Relaxed structures from a DFT study of these cases:
- a 2-atom Ag cluster on Ti(0001)
- a single Ag adatom on Ti(0001)
- a 3-atom Ag cluster on Ti(0001)
- a 4-atom Ag cluster on Ti(0001)
- a 5-atom Ag cluster on Ti(0001)
- a 6-atom Ag cluster on Ti(0001)

They can include metastable forms and reference structures, such as a clean host or a free molecule. Learned potentials proposed many of the starting structures, and made any amorphous part.

A slab (Ag4Ti64, net moment 12.3 μB), relaxed in PBEsol with the first 32 atoms held:
68
Lattice="11.6044 0 0 5.8022 10.0497 0 0 0 25.1666" pbc="T T F"
Ti 0 0 1.982
Ti 2.901 0 1.982
Ti 5.802 0 1.982
Ti 8.703 0 1.982
Ti 1.45 2.512 1.982
Ti 4.352 2.512 1.982
Ti 7.253 2.512 1.982
Ti 10.154 2.512 1.982
Ti 2.901 5.025 1.982
Ti 5.802 5.025 1.982
Ti 8.703 5.025 1.982
Ti 11.604 5.025 1.982
Ti 4.352 7.537 1.982
Ti 7.253 7.537 1.982
Ti 10.154 7.537 1.982
Ti 13.055 7.537 1.982
Ti 2.901 1.675 4.273
Ti 5.802 1.675 4.273
Ti 8.703 1.675 4.273
Ti 11.604 1.675 4.273
Ti 4.352 4.187 4.273
Ti 7.253 4.187 4.273
Ti 10.154 4.187 4.273
Ti 13.055 4.187 4.273
Ti 5.802 6.7 4.273
Ti 8.703 6.7 4.273
Ti 11.604 6.7 4.273
Ti 14.506 6.7 4.273
Ti 7.253 9.212 4.273
Ti 10.154 9.212 4.273
Ti 13.055 9.212 4.273
Ti 15.956 9.212 4.273
Ti 0.057 0.072 6.59
Ti 4.39 2.353 6.585
Ti 1.593 2.588 6.643
Ti 14.455 5.041 6.588
Ti 5.904 5.125 6.635
Ti 4.388 7.476 6.577
Ti 10.059 7.545 6.594
Ti 13.067 7.574 6.617
Ti 2.856 0.001 6.68
Ti 10.126 2.5 6.652
Ti 7.172 2.574 6.653
Ti 11.646 4.903 6.689
Ti 8.777 4.998 6.716
Ti 7.172 7.608 6.709
Ti 11.646 9.967 6.709
Ti 14.412 10.037 6.652
Ti 4.433 4.069 8.59
Ti 11.704 1.809 8.74
Ti 11.482 6.704 8.669
Ti 16.013 9.268 8.666
Ti 5.845 1.605 8.837
Ti 8.67 1.704 8.778
Ti 8.635 6.711 8.801
Ti 14.522 6.705 8.762
Ti 10.118 9.165 8.813
Ti 2.966 1.697 8.854
Ti 10.194 4.145 8.927
Ti 7.251 4.199 8.864
Ti 5.726 6.689 8.943
Ti 7.188 9.287 8.895
Ti 13.141 4.253 8.955
Ti 13.102 9.131 8.97
Ag 10.269 0.809 10.809
Ag 3.838 5.243 10.864
Ag 12.916 6.619 10.906
Ag 15.41 8.089 10.965

A slab (Ag4Ti64, net moment 12.9 μB), relaxed in PBEsol with the first 32 atoms held:
68
Lattice="11.6044 0 0 5.8022 10.0497 0 0 0 25.1666" pbc="T T F"
Ti 0 0 1.982
Ti 2.901 0 1.982
Ti 5.802 0 1.982
Ti 8.703 0 1.982
Ti 1.45 2.512 1.982
Ti 4.352 2.512 1.982
Ti 7.253 2.512 1.982
Ti 10.154 2.512 1.982
Ti 2.901 5.025 1.982
Ti 5.802 5.025 1.982
Ti 8.703 5.025 1.982
Ti 11.604 5.025 1.982
Ti 4.352 7.537 1.982
Ti 7.253 7.537 1.982
Ti 10.154 7.537 1.982
Ti 13.055 7.537 1.982
Ti 2.901 1.675 4.273
Ti 5.802 1.675 4.273
Ti 8.703 1.675 4.273
Ti 11.604 1.675 4.273
Ti 4.352 4.187 4.273
Ti 7.253 4.187 4.273
Ti 10.154 4.187 4.273
Ti 13.055 4.187 4.273
Ti 5.802 6.7 4.273
Ti 8.703 6.7 4.273
Ti 11.604 6.7 4.273
Ti 14.506 6.7 4.273
Ti 7.253 9.212 4.273
Ti 10.154 9.212 4.273
Ti 13.055 9.212 4.273
Ti 15.956 9.212 4.273
Ti 0.098 0.037 6.63
Ti 5.779 0.045 6.604
Ti 8.758 0.009 6.61
Ti 12.968 2.557 6.566
Ti 11.603 5.01 6.622
Ti 10.135 7.483 6.582
Ti 13.008 7.519 6.636
Ti 4.369 7.557 6.609
Ti 8.687 10.033 6.584
Ti 7.269 2.437 6.707
Ti 10.108 2.478 6.711
Ti 4.45 2.557 6.682
Ti 2.885 4.937 6.656
Ti 8.672 5.044 6.686
Ti 5.75 5.083 6.708
Ti 7.246 7.589 6.752
Ti 2.842 1.751 8.669
Ti 10.14 9.163 8.703
Ti 13.089 9.26 8.744
Ti 16.079 9.254 8.733
Ti 11.635 1.695 8.845
Ti 7.209 4.149 8.788
Ti 10.136 4.187 8.824
Ti 13.022 4.159 8.807
Ti 11.563 6.665 8.809
Ti 14.565 6.694 8.76
Ti 5.768 1.618 8.934
Ti 8.696 1.608 8.912
Ti 4.324 4.208 8.921
Ti 8.729 6.71 8.862
Ti 5.774 6.757 8.884
Ti 7.335 9.321 8.927
Ag 3.797 0.522 10.854
Ag 13.111 5.964 10.921
Ag 11.64 8.518 10.911
Ag 14.574 8.465 10.858

A slab (Ag4Ti64, net moment 13.5 μB), relaxed in PBEsol with the first 32 atoms held:
68
Lattice="11.6044 0 0 5.8022 10.0497 0 0 0 25.1666" pbc="T T F"
Ti 0 0 1.982
Ti 2.901 0 1.982
Ti 5.802 0 1.982
Ti 8.703 0 1.982
Ti 1.45 2.512 1.982
Ti 4.352 2.512 1.982
Ti 7.253 2.512 1.982
Ti 10.154 2.512 1.982
Ti 2.901 5.025 1.982
Ti 5.802 5.025 1.982
Ti 8.703 5.025 1.982
Ti 11.604 5.025 1.982
Ti 4.352 7.537 1.982
Ti 7.253 7.537 1.982
Ti 10.154 7.537 1.982
Ti 13.055 7.537 1.982
Ti 2.901 1.675 4.273
Ti 5.802 1.675 4.273
Ti 8.703 1.675 4.273
Ti 11.604 1.675 4.273
Ti 4.352 4.187 4.273
Ti 7.253 4.187 4.273
Ti 10.154 4.187 4.273
Ti 13.055 4.187 4.273
Ti 5.802 6.7 4.273
Ti 8.703 6.7 4.273
Ti 11.604 6.7 4.273
Ti 14.506 6.7 4.273
Ti 7.253 9.212 4.273
Ti 10.154 9.212 4.273
Ti 13.055 9.212 4.273
Ti 15.956 9.212 4.273
Ti 2.928 0.004 6.634
Ti 5.804 0.001 6.639
Ti 8.681 0.004 6.634
Ti 4.366 2.49 6.633
Ti 7.243 2.49 6.633
Ti 5.804 5.036 6.617
Ti 4.361 7.535 6.618
Ti 7.248 7.535 6.618
Ti 10.17 7.561 6.634
Ti 13.043 7.562 6.633
Ti 11.606 0.025 6.654
Ti 10.16 2.519 6.713
Ti 13.055 2.518 6.713
Ti 8.726 5.015 6.654
Ti 11.607 5.022 6.713
Ti 14.486 5.016 6.654
Ti 2.922 1.665 8.816
Ti 5.803 1.655 8.808
Ti 8.686 1.665 8.815
Ti 4.348 4.156 8.775
Ti 7.257 4.155 8.776
Ti 5.803 6.699 8.816
Ti 8.733 6.714 8.777
Ti 11.606 6.724 8.815
Ti 14.477 6.714 8.777
Ti 7.279 9.232 8.778
Ti 10.171 9.223 8.807
Ti 13.039 9.224 8.807
Ti 15.931 9.232 8.778
Ti 11.606 1.659 8.88
Ti 10.138 4.199 8.884
Ti 13.072 4.198 8.883
Ag 4.325 5.843 10.941
Ag 7.281 5.844 10.941
Ag 5.803 8.402 10.942
Ag 5.802 6.695 13.07

A slab (Ag4Ti64, net moment 13.5 μB), relaxed in PBEsol with the first 32 atoms held:
68
Lattice="11.6044 0 0 5.8022 10.0497 0 0 0 25.1666" pbc="T T F"
Ti 0 0 1.982
Ti 2.901 0 1.982
Ti 5.802 0 1.982
Ti 8.703 0 1.982
Ti 1.45 2.512 1.982
Ti 4.352 2.512 1.982
Ti 7.253 2.512 1.982
Ti 10.154 2.512 1.982
Ti 2.901 5.025 1.982
Ti 5.802 5.025 1.982
Ti 8.703 5.025 1.982
Ti 11.604 5.025 1.982
Ti 4.352 7.537 1.982
Ti 7.253 7.537 1.982
Ti 10.154 7.537 1.982
Ti 13.055 7.537 1.982
Ti 2.901 1.675 4.273
Ti 5.802 1.675 4.273
Ti 8.703 1.675 4.273
Ti 11.604 1.675 4.273
Ti 4.352 4.187 4.273
Ti 7.253 4.187 4.273
Ti 10.154 4.187 4.273
Ti 13.055 4.187 4.273
Ti 5.802 6.7 4.273
Ti 8.703 6.7 4.273
Ti 11.604 6.7 4.273
Ti 14.506 6.7 4.273
Ti 7.253 9.212 4.273
Ti 10.154 9.212 4.273
Ti 13.055 9.212 4.273
Ti 15.956 9.212 4.273
Ti 5.717 0.013 6.612
Ti 8.72 0.031 6.611
Ti 4.349 2.511 6.637
Ti 1.501 2.576 6.611
Ti 5.829 4.946 6.611
Ti 15.915 7.535 6.609
Ti 5.819 10.015 6.609
Ti 2.845 0.028 6.665
Ti 7.25 2.451 6.665
Ti 10.077 2.527 6.657
Ti 11.577 4.995 6.704
Ti 2.95 5.054 6.665
Ti 8.688 5.058 6.704
Ti 10.187 7.531 6.705
Ti 13.074 7.466 6.656
Ti 7.299 7.591 6.656
Ti 11.647 1.729 8.693
Ti 5.817 6.628 8.696
Ti 12.975 9.223 8.696
Ti 2.892 1.712 8.806
Ti 5.763 1.651 8.807
Ti 7.264 4.131 8.812
Ti 4.379 4.169 8.807
Ti 13.084 4.226 8.812
Ti 10.091 9.222 8.815
Ti 15.95 9.21 8.794
Ti 8.693 1.637 8.874
Ti 10.136 4.16 8.872
Ti 8.679 6.717 8.871
Ti 11.621 6.702 8.87
Ti 14.528 6.711 8.871
Ti 7.219 9.23 8.871
Ag 10.426 0.833 10.934
Ag 5.66 8.137 10.934
Ag 14.368 8.61 10.932
Ag 15.95 9.211 13.076

A slab (Ag4Ti64, net moment 5.8 μB), relaxed in r2SCAN+rVV10 with the first 32 atoms held:
68
Lattice="11.712 0 0 5.856 10.1429 0 0 0 25.4" pbc="T T F"
Ti 0 0 2
Ti 2.928 0 2
Ti 5.856 0 2
Ti 8.784 0 2
Ti 1.464 2.535 2
Ti 4.392 2.535 2
Ti 7.32 2.535 2
Ti 10.248 2.535 2
Ti 2.928 5.072 2
Ti 5.856 5.072 2
Ti 8.784 5.072 2
Ti 11.712 5.072 2
Ti 4.392 7.607 2
Ti 7.32 7.607 2
Ti 10.248 7.607 2
Ti 13.176 7.607 2
Ti 2.928 1.691 4.313
Ti 5.856 1.691 4.313
Ti 8.784 1.691 4.313
Ti 11.712 1.691 4.313
Ti 4.392 4.226 4.313
Ti 7.32 4.226 4.313
Ti 10.248 4.226 4.313
Ti 13.176 4.226 4.313
Ti 5.856 6.762 4.313
Ti 8.784 6.762 4.313
Ti 11.712 6.762 4.313
Ti 14.64 6.762 4.313
Ti 7.32 9.297 4.313
Ti 10.248 9.297 4.313
Ti 13.176 9.297 4.313
Ti 16.104 9.297 4.313
Ti 8.718 0.007 6.746
Ti 0.035 0.062 6.715
Ti 4.421 2.443 6.723
Ti 14.605 5.064 6.735
Ti 4.426 7.555 6.709
Ti 10.186 7.606 6.729
Ti 10.229 2.518 6.759
Ti 1.53 2.6 6.786
Ti 7.276 2.571 6.775
Ti 11.757 5.012 6.785
Ti 5.907 5.135 6.75
Ti 8.822 5.079 6.797
Ti 7.259 7.643 6.82
Ti 13.187 7.649 6.755
Ti 8.759 10.136 6.825
Ti 11.733 10.084 6.814
Ti 4.448 4.145 8.813
Ti 16.121 9.312 8.805
Ti 11.775 1.767 8.929
Ti 11.636 6.767 8.867
Ti 14.651 6.76 8.922
Ti 5.876 1.632 8.983
Ti 2.95 1.722 9.009
Ti 8.772 1.704 8.957
Ti 7.322 4.224 8.98
Ti 10.259 4.209 9
Ti 8.719 6.785 8.975
Ti 10.241 9.268 8.992
Ti 13.216 4.286 9.116
Ti 5.798 6.733 9.095
Ti 7.229 9.327 9.069
Ti 13.235 9.266 9.126
Ag 10.379 0.669 11.018
Ag 3.596 5.226 11.1
Ag 13.096 7.045 11.122
Ag 15.832 8.025 11.137

A slab (Ag4Ti64, net moment 8.4 μB), relaxed in RPBE with the first 32 atoms held:
68
Lattice="11.8676 0 0 5.9338 10.2777 0 0 0 25.7376" pbc="T T F"
Ti 0 0 2.027
Ti 2.967 0 2.027
Ti 5.934 0 2.027
Ti 8.9 0 2.027
Ti 1.483 2.569 2.027
Ti 4.451 2.569 2.027
Ti 7.418 2.569 2.027
Ti 10.384 2.569 2.027
Ti 2.967 5.139 2.027
Ti 5.934 5.139 2.027
Ti 8.9 5.139 2.027
Ti 11.867 5.139 2.027
Ti 4.451 7.708 2.027
Ti 7.418 7.708 2.027
Ti 10.384 7.708 2.027
Ti 13.351 7.708 2.027
Ti 2.967 1.713 4.37
Ti 5.934 1.713 4.37
Ti 8.9 1.713 4.37
Ti 11.867 1.713 4.37
Ti 4.451 4.282 4.37
Ti 7.418 4.282 4.37
Ti 10.384 4.282 4.37
Ti 13.351 4.282 4.37
Ti 5.934 6.852 4.37
Ti 8.9 6.852 4.37
Ti 11.867 6.852 4.37
Ti 14.835 6.852 4.37
Ti 7.418 9.421 4.37
Ti 10.384 9.421 4.37
Ti 13.351 9.421 4.37
Ti 16.318 9.421 4.37
Ti 0.041 0.051 6.774
Ti 4.481 2.438 6.758
Ti 1.59 2.642 6.813
Ti 7.361 2.61 6.807
Ti 10.356 2.561 6.819
Ti 11.906 5.042 6.845
Ti 6.009 5.224 6.809
Ti 14.774 5.161 6.776
Ti 4.474 7.647 6.777
Ti 10.303 7.72 6.765
Ti 13.377 7.749 6.797
Ti 14.763 10.273 6.822
Ti 2.932 0.002 6.852
Ti 8.955 5.126 6.855
Ti 7.342 7.746 6.875
Ti 11.91 10.213 6.868
Ti 4.488 4.19 8.828
Ti 11.774 6.866 8.893
Ti 16.356 9.457 8.917
Ti 5.963 1.667 9.035
Ti 8.868 1.737 9.005
Ti 11.944 1.81 8.962
Ti 7.415 4.279 9.04
Ti 14.838 6.844 9.024
Ti 8.846 6.862 9.017
Ti 10.37 9.388 9.025
Ti 3.002 1.737 9.061
Ti 10.403 4.26 9.094
Ti 7.364 9.462 9.097
Ti 13.408 4.323 9.168
Ti 5.859 6.84 9.168
Ti 13.389 9.354 9.178
Ag 10.506 0.847 11.157
Ag 3.883 5.283 11.226
Ag 13.152 6.744 11.249
Ag 15.826 8.226 11.305

A slab (Ag4Ti64, net moment 4.1 μB), relaxed in r2SCAN+rVV10 with the first 32 atoms held:
68
Lattice="11.712 0 0 5.856 10.1429 0 0 0 25.4" pbc="T T F"
Ti 0 0 2
Ti 2.928 0 2
Ti 5.856 0 2
Ti 8.784 0 2
Ti 1.464 2.535 2
Ti 4.392 2.535 2
Ti 7.32 2.535 2
Ti 10.248 2.535 2
Ti 2.928 5.072 2
Ti 5.856 5.072 2
Ti 8.784 5.072 2
Ti 11.712 5.072 2
Ti 4.392 7.607 2
Ti 7.32 7.607 2
Ti 10.248 7.607 2
Ti 13.176 7.607 2
Ti 2.928 1.691 4.313
Ti 5.856 1.691 4.313
Ti 8.784 1.691 4.313
Ti 11.712 1.691 4.313
Ti 4.392 4.226 4.313
Ti 7.32 4.226 4.313
Ti 10.248 4.226 4.313
Ti 13.176 4.226 4.313
Ti 5.856 6.762 4.313
Ti 8.784 6.762 4.313
Ti 11.712 6.762 4.313
Ti 14.64 6.762 4.313
Ti 7.32 9.297 4.313
Ti 10.248 9.297 4.313
Ti 13.176 9.297 4.313
Ti 16.104 9.297 4.313
Ti 5.856 5.088 6.745
Ti 4.408 7.596 6.746
Ti 7.304 7.596 6.746
Ti 11.713 0.005 6.768
Ti 1.463 2.536 6.807
Ti 4.4 2.525 6.763
Ti 7.312 2.525 6.764
Ti 10.249 2.535 6.807
Ti 8.79 5.068 6.768
Ti 11.712 5.069 6.808
Ti 14.633 5.067 6.769
Ti 10.251 7.618 6.764
Ti 13.174 7.618 6.764
Ti 8.796 10.138 6.763
Ti 11.712 10.141 6.79
Ti 14.629 10.139 6.763
Ti 2.951 1.675 8.972
Ti 5.856 1.692 8.981
Ti 8.761 1.675 8.973
Ti 11.712 1.662 9.017
Ti 4.396 4.215 8.955
Ti 7.315 4.216 8.955
Ti 10.225 4.238 9.019
Ti 13.197 4.238 9.018
Ti 5.856 6.76 8.988
Ti 8.79 6.77 8.955
Ti 11.712 6.788 8.972
Ti 14.635 6.769 8.958
Ti 7.331 9.295 8.955
Ti 10.246 9.296 8.981
Ti 13.178 9.296 8.98
Ti 16.094 9.296 8.955
Ag 4.415 5.92 11.177
Ag 7.305 5.926 11.176
Ag 5.857 8.43 11.176
Ag 5.859 6.76 13.36

A slab (Ag4Ti64, net moment 6.8 μB), relaxed in RPBE with the first 32 atoms held:
68
Lattice="11.8676 0 0 5.9338 10.2777 0 0 0 25.7376" pbc="T T F"
Ti 0 0 2.027
Ti 2.967 0 2.027
Ti 5.934 0 2.027
Ti 8.9 0 2.027
Ti 1.483 2.569 2.027
Ti 4.451 2.569 2.027
Ti 7.418 2.569 2.027
Ti 10.384 2.569 2.027
Ti 2.967 5.139 2.027
Ti 5.934 5.139 2.027
Ti 8.9 5.139 2.027
Ti 11.867 5.139 2.027
Ti 4.451 7.708 2.027
Ti 7.418 7.708 2.027
Ti 10.384 7.708 2.027
Ti 13.351 7.708 2.027
Ti 2.967 1.713 4.37
Ti 5.934 1.713 4.37
Ti 8.9 1.713 4.37
Ti 11.867 1.713 4.37
Ti 4.451 4.282 4.37
Ti 7.418 4.282 4.37
Ti 10.384 4.282 4.37
Ti 13.351 4.282 4.37
Ti 5.934 6.852 4.37
Ti 8.9 6.852 4.37
Ti 11.867 6.852 4.37
Ti 14.835 6.852 4.37
Ti 7.418 9.421 4.37
Ti 10.384 9.421 4.37
Ti 13.351 9.421 4.37
Ti 16.318 9.421 4.37
Ti 11.859 0.002 6.824
Ti 4.459 2.553 6.802
Ti 7.391 2.554 6.801
Ti 10.382 2.567 6.849
Ti 13.34 2.567 6.849
Ti 8.901 5.126 6.824
Ti 11.861 5.124 6.849
Ti 14.82 5.127 6.824
Ti 5.926 5.157 6.808
Ti 4.465 7.688 6.808
Ti 7.387 7.688 6.806
Ti 10.374 7.719 6.799
Ti 13.346 7.717 6.802
Ti 8.908 10.258 6.8
Ti 11.861 10.27 6.832
Ti 14.813 10.256 6.802
Ti 2.977 1.694 9.001
Ti 5.926 1.709 9.023
Ti 8.875 1.695 9
Ti 4.447 4.262 9.011
Ti 7.405 4.262 9.01
Ti 8.9 6.854 9.009
Ti 11.858 6.866 8.999
Ti 14.821 6.853 9.013
Ti 7.421 9.414 9.009
Ti 10.373 9.411 9.021
Ti 13.348 9.411 9.023
Ti 16.3 9.414 9.013
Ti 11.86 1.693 9.059
Ti 10.364 4.283 9.062
Ti 13.356 4.282 9.061
Ti 5.928 6.843 9.095
Ag 4.398 5.956 11.304
Ag 7.465 5.952 11.302
Ag 5.931 8.614 11.304
Ag 5.934 6.842 13.539

A slab (Ag5Ti64, net moment 12.3 μB), relaxed in PBEsol with the first 32 atoms held:
69
Lattice="11.6044 0 0 5.8022 10.0497 0 0 0 25.1666" pbc="T T F"
Ti 0 0 1.982
Ti 2.901 0 1.982
Ti 5.802 0 1.982
Ti 8.703 0 1.982
Ti 1.45 2.512 1.982
Ti 4.352 2.512 1.982
Ti 7.253 2.512 1.982
Ti 10.154 2.512 1.982
Ti 2.901 5.025 1.982
Ti 5.802 5.025 1.982
Ti 8.703 5.025 1.982
Ti 11.604 5.025 1.982
Ti 4.352 7.537 1.982
Ti 7.253 7.537 1.982
Ti 10.154 7.537 1.982
Ti 13.055 7.537 1.982
Ti 2.901 1.675 4.273
Ti 5.802 1.675 4.273
Ti 8.703 1.675 4.273
Ti 11.604 1.675 4.273
Ti 4.352 4.187 4.273
Ti 7.253 4.187 4.273
Ti 10.154 4.187 4.273
Ti 13.055 4.187 4.273
Ti 5.802 6.7 4.273
Ti 8.703 6.7 4.273
Ti 11.604 6.7 4.273
Ti 14.506 6.7 4.273
Ti 7.253 9.212 4.273
Ti 10.154 9.212 4.273
Ti 13.055 9.212 4.273
Ti 15.956 9.212 4.273
Ti 5.772 0.013 6.625
Ti 8.735 0.039 6.642
Ti 1.467 2.522 6.606
Ti 10.139 2.473 6.64
Ti 2.935 5.01 6.601
Ti 11.619 5.014 6.618
Ti 8.681 5.051 6.626
Ti 4.353 7.526 6.606
Ti 10.147 7.544 6.635
Ti 13.073 7.535 6.618
Ti 5.866 10.013 6.564
Ti 2.854 0.011 6.662
Ti 4.37 2.516 6.728
Ti 5.813 5.013 6.727
Ti 7.227 7.579 6.662
Ti 7.304 2.487 6.774
Ti 11.647 1.599 8.731
Ti 16.048 9.224 8.736
Ti 10.118 4.157 8.769
Ti 13.097 4.166 8.777
Ti 8.656 6.721 8.792
Ti 11.601 6.709 8.806
Ti 14.551 6.686 8.777
Ti 10.12 9.257 8.79
Ti 13.069 9.273 8.77
Ti 5.814 1.633 8.886
Ti 2.875 1.683 8.864
Ti 4.328 4.21 8.879
Ti 7.303 4.211 8.887
Ti 5.791 6.732 8.86
Ti 7.245 9.226 8.888
Ti 8.799 1.629 8.965
Ag 11.616 3.316 10.877
Ag 10.144 5.838 10.943
Ag 11.622 8.405 10.942
Ag 14.542 8.392 10.879
Ag 13.096 5.845 10.982

A slab (Ag5Ti64, net moment 11.8 μB), relaxed in PBEsol with the first 32 atoms held:
69
Lattice="11.6044 0 0 5.8022 10.0497 0 0 0 25.1666" pbc="T T F"
Ti 0 0 1.982
Ti 2.901 0 1.982
Ti 5.802 0 1.982
Ti 8.703 0 1.982
Ti 1.45 2.512 1.982
Ti 4.352 2.512 1.982
Ti 7.253 2.512 1.982
Ti 10.154 2.512 1.982
Ti 2.901 5.025 1.982
Ti 5.802 5.025 1.982
Ti 8.703 5.025 1.982
Ti 11.604 5.025 1.982
Ti 4.352 7.537 1.982
Ti 7.253 7.537 1.982
Ti 10.154 7.537 1.982
Ti 13.055 7.537 1.982
Ti 2.901 1.675 4.273
Ti 5.802 1.675 4.273
Ti 8.703 1.675 4.273
Ti 11.604 1.675 4.273
Ti 4.352 4.187 4.273
Ti 7.253 4.187 4.273
Ti 10.154 4.187 4.273
Ti 13.055 4.187 4.273
Ti 5.802 6.7 4.273
Ti 8.703 6.7 4.273
Ti 11.604 6.7 4.273
Ti 14.506 6.7 4.273
Ti 7.253 9.212 4.273
Ti 10.154 9.212 4.273
Ti 13.055 9.212 4.273
Ti 15.956 9.212 4.273
Ti 0.019 0.008 6.614
Ti 7.244 2.479 6.607
Ti 10.134 2.527 6.608
Ti 13.029 2.528 6.611
Ti 4.434 2.587 6.601
Ti 2.874 4.903 6.619
Ti 8.778 5.042 6.647
Ti 5.671 5.1 6.642
Ti 13.022 7.528 6.601
Ti 4.378 7.566 6.63
Ti 14.52 10.047 6.62
Ti 5.734 0.058 6.671
Ti 11.658 5.026 6.696
Ti 7.225 7.43 6.688
Ti 8.714 9.991 6.662
Ti 10.168 7.572 6.768
Ti 2.973 1.701 8.711
Ti 7.187 4.285 8.692
Ti 14.489 6.607 8.692
Ti 8.676 1.695 8.801
Ti 11.606 1.699 8.769
Ti 5.784 1.755 8.847
Ti 10.173 4.185 8.84
Ti 7.259 9.165 8.798
Ti 13.018 9.166 8.759
Ti 15.986 9.22 8.807
Ti 13.083 4.119 8.906
Ti 4.327 4.199 8.889
Ti 5.734 6.72 8.932
Ti 8.687 6.67 8.885
Ti 11.666 6.688 8.88
Ti 10.162 9.283 8.951
Ag 1.478 0.899 10.849
Ag 8.462 3.377 10.89
Ag 14.522 8.262 10.86
Ag 7.278 0.715 10.96
Ag 10.179 0.886 10.993

A slab (Ag5Ti64, net moment 13.3 μB), relaxed in PBEsol with the first 32 atoms held:
69
Lattice="11.6044 0 0 5.8022 10.0497 0 0 0 25.1666" pbc="T T F"
Ti 0 0 1.982
Ti 2.901 0 1.982
Ti 5.802 0 1.982
Ti 8.703 0 1.982
Ti 1.45 2.512 1.982
Ti 4.352 2.512 1.982
Ti 7.253 2.512 1.982
Ti 10.154 2.512 1.982
Ti 2.901 5.025 1.982
Ti 5.802 5.025 1.982
Ti 8.703 5.025 1.982
Ti 11.604 5.025 1.982
Ti 4.352 7.537 1.982
Ti 7.253 7.537 1.982
Ti 10.154 7.537 1.982
Ti 13.055 7.537 1.982
Ti 2.901 1.675 4.273
Ti 5.802 1.675 4.273
Ti 8.703 1.675 4.273
Ti 11.604 1.675 4.273
Ti 4.352 4.187 4.273
Ti 7.253 4.187 4.273
Ti 10.154 4.187 4.273
Ti 13.055 4.187 4.273
Ti 5.802 6.7 4.273
Ti 8.703 6.7 4.273
Ti 11.604 6.7 4.273
Ti 14.506 6.7 4.273
Ti 7.253 9.212 4.273
Ti 10.154 9.212 4.273
Ti 13.055 9.212 4.273
Ti 15.956 9.212 4.273
Ti 1.426 2.454 6.636
Ti 4.365 2.521 6.629
Ti 2.963 4.986 6.558
Ti 5.8 5.018 6.626
Ti 11.581 5.081 6.592
Ti 7.292 7.544 6.627
Ti 12.991 7.54 6.592
Ti 4.394 7.593 6.636
Ti 8.712 10.024 6.626
Ti 5.774 0.033 6.671
Ti 7.267 2.505 6.724
Ti 10.208 2.52 6.668
Ti 8.672 5.047 6.672
Ti 10.129 7.552 6.656
Ti 14.536 10.001 6.668
Ti 11.558 0.023 6.762
Ti 13.052 4.218 8.696
Ti 14.478 6.695 8.691
Ti 2.922 1.648 8.768
Ti 8.764 1.645 8.803
Ti 4.385 4.179 8.808
Ti 10.151 4.21 8.794
Ti 5.845 6.711 8.766
Ti 11.581 6.721 8.812
Ti 7.283 9.2 8.808
Ti 13.038 9.221 8.791
Ti 5.779 1.693 8.868
Ti 11.632 1.737 8.942
Ti 7.235 4.213 8.858
Ti 8.708 6.711 8.863
Ti 10.154 9.219 8.852
Ti 15.916 9.159 8.952
Ag 2.711 3.415 10.905
Ag 11.78 4.9 10.947
Ag 4.211 6.026 10.9
Ag 13.267 7.475 10.944
Ag 13.828 5.436 12.732

A slab (Ag5Ti64, net moment 13.2 μB), relaxed in PBEsol with the first 32 atoms held:
69
Lattice="11.6044 0 0 5.8022 10.0497 0 0 0 25.1666" pbc="T T F"
Ti 0 0 1.982
Ti 2.901 0 1.982
Ti 5.802 0 1.982
Ti 8.703 0 1.982
Ti 1.45 2.512 1.982
Ti 4.352 2.512 1.982
Ti 7.253 2.512 1.982
Ti 10.154 2.512 1.982
Ti 2.901 5.025 1.982
Ti 5.802 5.025 1.982
Ti 8.703 5.025 1.982
Ti 11.604 5.025 1.982
Ti 4.352 7.537 1.982
Ti 7.253 7.537 1.982
Ti 10.154 7.537 1.982
Ti 13.055 7.537 1.982
Ti 2.901 1.675 4.273
Ti 5.802 1.675 4.273
Ti 8.703 1.675 4.273
Ti 11.604 1.675 4.273
Ti 4.352 4.187 4.273
Ti 7.253 4.187 4.273
Ti 10.154 4.187 4.273
Ti 13.055 4.187 4.273
Ti 5.802 6.7 4.273
Ti 8.703 6.7 4.273
Ti 11.604 6.7 4.273
Ti 14.506 6.7 4.273
Ti 7.253 9.212 4.273
Ti 10.154 9.212 4.273
Ti 13.055 9.212 4.273
Ti 15.956 9.212 4.273
Ti 5.767 0.02 6.625
Ti 8.678 0.052 6.632
Ti 4.35 2.471 6.625
Ti 5.836 4.975 6.633
Ti 14.497 5.035 6.624
Ti 13.059 7.524 6.624
Ti 15.894 7.502 6.558
Ti 7.28 7.593 6.594
Ti 5.864 10.043 6.594
Ti 2.921 0.011 6.656
Ti 1.492 2.537 6.668
Ti 10.126 2.478 6.665
Ti 8.66 5.016 6.665
Ti 11.582 5.012 6.723
Ti 10.197 7.561 6.668
Ti 7.282 2.53 6.763
Ti 5.805 6.73 8.698
Ti 15.983 9.2 8.699
Ti 5.771 1.657 8.828
Ti 11.623 1.68 8.783
Ti 4.341 4.145 8.752
Ti 10.102 4.157 8.815
Ti 8.719 6.712 8.782
Ti 14.478 6.684 8.807
Ti 7.276 9.225 8.817
Ti 13.014 9.223 8.753
Ti 8.744 1.624 8.942
Ti 2.903 1.67 8.858
Ti 7.228 4.25 8.945
Ti 13.088 4.201 8.862
Ti 11.633 6.721 8.862
Ti 10.151 9.217 8.857
Ag 4.547 5.885 10.893
Ag 7.1 7.386 10.94
Ag 14.624 8.528 10.894
Ag 17.203 9.989 10.941
Ag 5.029 7.926 12.694
